Relaxed surfaces of Mn4N3 (P4/mmm)

Miller indices refer to the conventional cell with roughly a = 3.0 Å, c = 8.1 Å. A slab's termination, or an adsorbate's site, needn't be the most stable one. Unless it was free, the lattice is the bulk crystal's, which may come from another functional.

A (001) slab (8 Mn and 6 N atoms, net moment 0.7 μB), relaxed in r2SCAN with the first 7 atoms held:
14
Lattice="2.9598 0 0 0 2.9598 0 0 0 28.4236" pbc="T T F"
N 0 0 5.944
Mn 1.48 1.48 5.966
Mn 0 0 7.882
N 0 0 9.82
Mn 1.48 1.48 9.873
Mn 0 0 11.932
N 1.48 1.48 11.932
N 0 0 14.047
Mn 1.48 1.48 13.991
Mn 0 0 15.985
N 0 0 17.918
Mn 1.48 1.48 18.025
Mn 0 0 20.063
N 1.48 1.48 20.085

A (001) slab with H added as an adsorbate (1 H, 40 Mn and 30 N atoms, net moment 3.2 μB), relaxed in r2SCAN with the first 35 atoms held:
71
Lattice="2.9598 5.9195 0 -5.9195 2.9598 0 0 0 28.4236" pbc="T T F"
N 0 0 5.944
N -2.96 2.96 5.944
N 0 2.96 5.944
N -2.96 5.92 5.944
N 0 5.92 5.944
Mn -1.48 1.48 5.966
Mn -4.44 4.44 5.966
Mn -1.48 4.44 5.966
Mn 1.48 4.44 5.966
Mn -1.48 7.399 5.966
Mn 0 0 7.882
Mn -2.96 2.96 7.882
Mn 0 2.96 7.882
Mn -2.96 5.92 7.882
Mn 0 5.92 7.882
N 0 0 9.82
N -2.96 2.96 9.82
N 0 2.96 9.82
N -2.96 5.92 9.82
N 0 5.92 9.82
Mn -1.48 1.48 9.873
Mn -4.44 4.44 9.873
Mn -1.48 4.44 9.873
Mn 1.48 4.44 9.873
Mn -1.48 7.399 9.873
Mn 0 0 11.932
N -1.48 1.48 11.932
Mn -2.96 2.96 11.932
Mn 0 2.96 11.932
N -4.44 4.44 11.932
N -1.48 4.44 11.932
N 1.48 4.44 11.932
Mn -2.96 5.92 11.932
Mn 0 5.92 11.932
N -1.48 7.399 11.932
Mn -1.48 1.479 13.994
N -2.958 2.956 14.048
N -0.002 2.963 14.048
Mn -4.44 4.44 14.01
Mn -1.48 4.44 13.994
Mn 1.479 4.44 13.994
N -2.956 5.921 14.048
N 0 5.92 14.046
N 2.956 5.918 14.048
Mn -1.479 7.399 13.994
Mn -2.946 2.945 15.985
Mn -0.014 2.974 15.985
Mn -2.945 5.933 15.985
Mn 0 5.92 15.985
Mn 2.945 5.906 15.985
N 0.014 2.948 17.927
N -5.908 2.973 17.927
N -2.973 2.971 17.927
Mn -4.44 4.44 17.884
N -2.971 5.906 17.927
N 0 5.92 17.918
Mn -1.476 1.48 18.028
Mn -1.483 4.44 18.028
Mn 1.48 4.436 18.028
Mn -1.48 7.403 18.028
N -1.479 1.476 20.094
Mn -2.93 2.916 20.068
Mn -0.029 3.003 20.068
N -1.481 4.443 20.094
N 1.476 4.439 20.094
Mn -2.916 5.949 20.068
Mn 0 5.92 20.056
Mn 2.916 5.89 20.068
N -1.476 7.4 20.094
N -4.44 4.44 20.392
H -4.44 4.44 21.421

A (001) slab with N added as an adsorbate (40 Mn and 31 N atoms, net moment 2.4 μB), relaxed in r2SCAN with the first 35 atoms held:
71
Lattice="2.9598 5.9195 0 -5.9195 2.9598 0 0 0 28.4236" pbc="T T F"
N -1.48 1.48 5.839
N -4.44 4.44 5.839
N -1.48 4.44 5.839
N 1.48 4.44 5.839
N -1.48 7.399 5.839
Mn 0 0 5.861
Mn -2.96 2.96 5.861
Mn 0 2.96 5.861
Mn -2.96 5.92 5.861
Mn 0 5.92 5.861
Mn -1.48 1.48 7.9
Mn -4.44 4.44 7.9
Mn -1.48 4.44 7.9
Mn 1.48 4.44 7.9
Mn -1.48 7.399 7.9
N 0 0 8.008
N -2.96 2.96 8.008
N 0 2.96 8.008
N -2.96 5.92 8.008
N 0 5.92 8.008
Mn 0 0 9.941
Mn -2.96 2.96 9.941
Mn 0 2.96 9.941
Mn -2.96 5.92 9.941
Mn 0 5.92 9.941
N 0 0 11.879
Mn -1.48 1.48 11.932
N -2.96 2.96 11.879
N 0 2.96 11.879
Mn -4.44 4.44 11.932
Mn -1.48 4.44 11.932
Mn 1.48 4.44 11.932
N -2.96 5.92 11.879
N 0 5.92 11.879
Mn -1.48 7.399 11.932
N -1.479 1.48 13.996
Mn -2.958 2.96 13.989
Mn 0 2.959 13.994
N -4.439 4.44 13.995
N -1.479 4.44 13.996
N 1.481 4.439 13.998
Mn -2.959 5.92 13.996
Mn 0.002 5.919 13.991
Mn 2.959 5.919 13.995
N -1.48 7.398 13.994
Mn -1.48 1.48 16.066
N -5.913 2.961 16.124
N -2.963 2.964 16.084
N 0 2.951 16.099
Mn -4.436 4.44 16.055
Mn -1.476 4.439 16.065
Mn 1.481 4.436 16.069
N -2.957 5.922 16.108
N 0.007 5.919 16.087
Mn -1.477 7.401 16.055
Mn 0.023 2.908 18.039
Mn -2.99 2.98 18.017
Mn -0.002 5.926 18.022
Mn -5.9 2.95 18.059
Mn -2.945 5.946 18.054
Mn -1.508 1.525 19.891
N -2.853 2.991 19.933
Mn 1.417 4.377 19.905
Mn -1.443 4.453 19.92
N 0.004 5.9 19.943
N 0.032 2.91 19.976
N 2.657 5.901 20.039
N -2.912 5.967 19.99
Mn -4.296 4.465 20.123
Mn -1.369 7.391 20.096
N -5.247 2.968 20.954

A (001) slab with N added as an adsorbate (40 Mn and 31 N atoms, net moment 5.1 μB), relaxed in r2SCAN with the first 35 atoms held:
71
Lattice="2.9598 5.9195 0 -5.9195 2.9598 0 0 0 28.4236" pbc="T T F"
N 0 0 5.944
N -2.96 2.96 5.944
N 0 2.96 5.944
N -2.96 5.92 5.944
N 0 5.92 5.944
Mn -1.48 1.48 5.966
Mn -4.44 4.44 5.966
Mn -1.48 4.44 5.966
Mn 1.48 4.44 5.966
Mn -1.48 7.399 5.966
Mn 0 0 7.882
Mn -2.96 2.96 7.882
Mn 0 2.96 7.882
Mn -2.96 5.92 7.882
Mn 0 5.92 7.882
N 0 0 9.82
N -2.96 2.96 9.82
N 0 2.96 9.82
N -2.96 5.92 9.82
N 0 5.92 9.82
Mn -1.48 1.48 9.873
Mn -4.44 4.44 9.873
Mn -1.48 4.44 9.873
Mn 1.48 4.44 9.873
Mn -1.48 7.399 9.873
Mn 0 0 11.932
N -1.48 1.48 11.932
Mn -2.96 2.96 11.932
Mn 0 2.96 11.932
N -4.44 4.44 11.932
N -1.48 4.44 11.932
N 1.48 4.44 11.932
Mn -2.96 5.92 11.932
Mn 0 5.92 11.932
N -1.48 7.399 11.932
Mn -1.48 1.48 13.994
N -2.957 2.955 14.047
N -0.002 2.965 14.047
Mn -4.439 4.44 14.021
Mn -1.479 4.44 13.994
Mn 1.48 4.44 13.994
N 0 5.92 14.038
Mn -1.48 7.399 13.994
N -2.954 5.921 14.053
N 2.955 5.918 14.054
Mn -2.939 2.941 15.984
Mn -0.019 2.979 15.983
Mn -2.936 5.946 15.993
Mn 0.001 5.92 15.975
Mn 2.938 5.893 15.993
Mn -4.438 4.44 17.784
N 0.02 2.93 17.927
N -5.903 2.977 17.943
N -2.977 2.991 17.927
N -2.973 5.903 17.943
N 0.002 5.92 17.899
Mn -1.483 1.475 17.994
Mn -1.473 4.446 17.993
Mn 1.484 4.42 18.047
Mn -1.481 7.42 18.048
N -1.542 1.435 20.019
N -1.414 4.486 20.018
Mn 0 5.92 20.027
Mn -2.886 2.928 20.083
Mn -0.073 2.992 20.085
N 1.452 4.374 20.09
Mn -2.846 5.946 20.114
Mn 2.846 5.895 20.115
N -1.448 7.466 20.09
N -5.07 4.446 20.841
N -3.798 4.434 20.854

A (001) slab (40 Mn and 30 N atoms, net moment 3.3 μB), relaxed in r2SCAN with the first 35 atoms held:
70
Lattice="2.9598 5.9195 0 -5.9195 2.9598 0 0 0 28.4236" pbc="T T F"
N 0 0 5.944
N -2.96 2.96 5.944
N 0 2.96 5.944
N -2.96 5.92 5.944
N 0 5.92 5.944
Mn -1.48 1.48 5.966
Mn -4.44 4.44 5.966
Mn -1.48 4.44 5.966
Mn 1.48 4.44 5.966
Mn -1.48 7.399 5.966
Mn 0 0 7.882
Mn -2.96 2.96 7.882
Mn 0 2.96 7.882
Mn -2.96 5.92 7.882
Mn 0 5.92 7.882
N 0 0 9.82
N -2.96 2.96 9.82
N 0 2.96 9.82
N -2.96 5.92 9.82
N 0 5.92 9.82
Mn -1.48 1.48 9.873
Mn -4.44 4.44 9.873
Mn -1.48 4.44 9.873
Mn 1.48 4.44 9.873
Mn -1.48 7.399 9.873
Mn 0 0 11.932
N -1.48 1.48 11.932
Mn -2.96 2.96 11.932
Mn 0 2.96 11.932
N -4.44 4.44 11.932
N -1.48 4.44 11.932
N 1.48 4.44 11.932
Mn -2.96 5.92 11.932
Mn 0 5.92 11.932
N -1.48 7.399 11.932
Mn -1.482 1.48 13.994
Mn -4.441 4.44 13.994
Mn -1.482 4.44 13.994
Mn 1.478 4.44 13.994
Mn -1.482 7.4 13.994
N -2.962 2.96 14.05
N -0.002 2.96 14.05
N -2.962 5.919 14.05
N -0.002 5.919 14.05
N 2.958 5.919 14.051
Mn -2.965 2.96 15.99
Mn -0.005 2.96 15.99
Mn -2.965 5.919 15.99
Mn -0.005 5.92 15.99
Mn 2.955 5.919 15.99
N -2.967 2.959 17.925
N -0.008 2.959 17.926
N -2.968 5.92 17.925
N -0.008 5.92 17.925
N 2.952 5.92 17.926
Mn -1.487 1.48 18.032
Mn -4.447 4.44 18.033
Mn -1.487 4.44 18.032
Mn 1.472 4.44 18.032
Mn -1.488 7.399 18.032
N -1.487 1.48 20.093
Mn -2.967 2.96 20.072
Mn -0.008 2.96 20.073
N -4.446 4.44 20.094
N -1.487 4.44 20.092
N 1.472 4.44 20.093
Mn -2.967 5.919 20.072
Mn -0.007 5.92 20.072
Mn 2.952 5.919 20.073
N -1.488 7.399 20.093
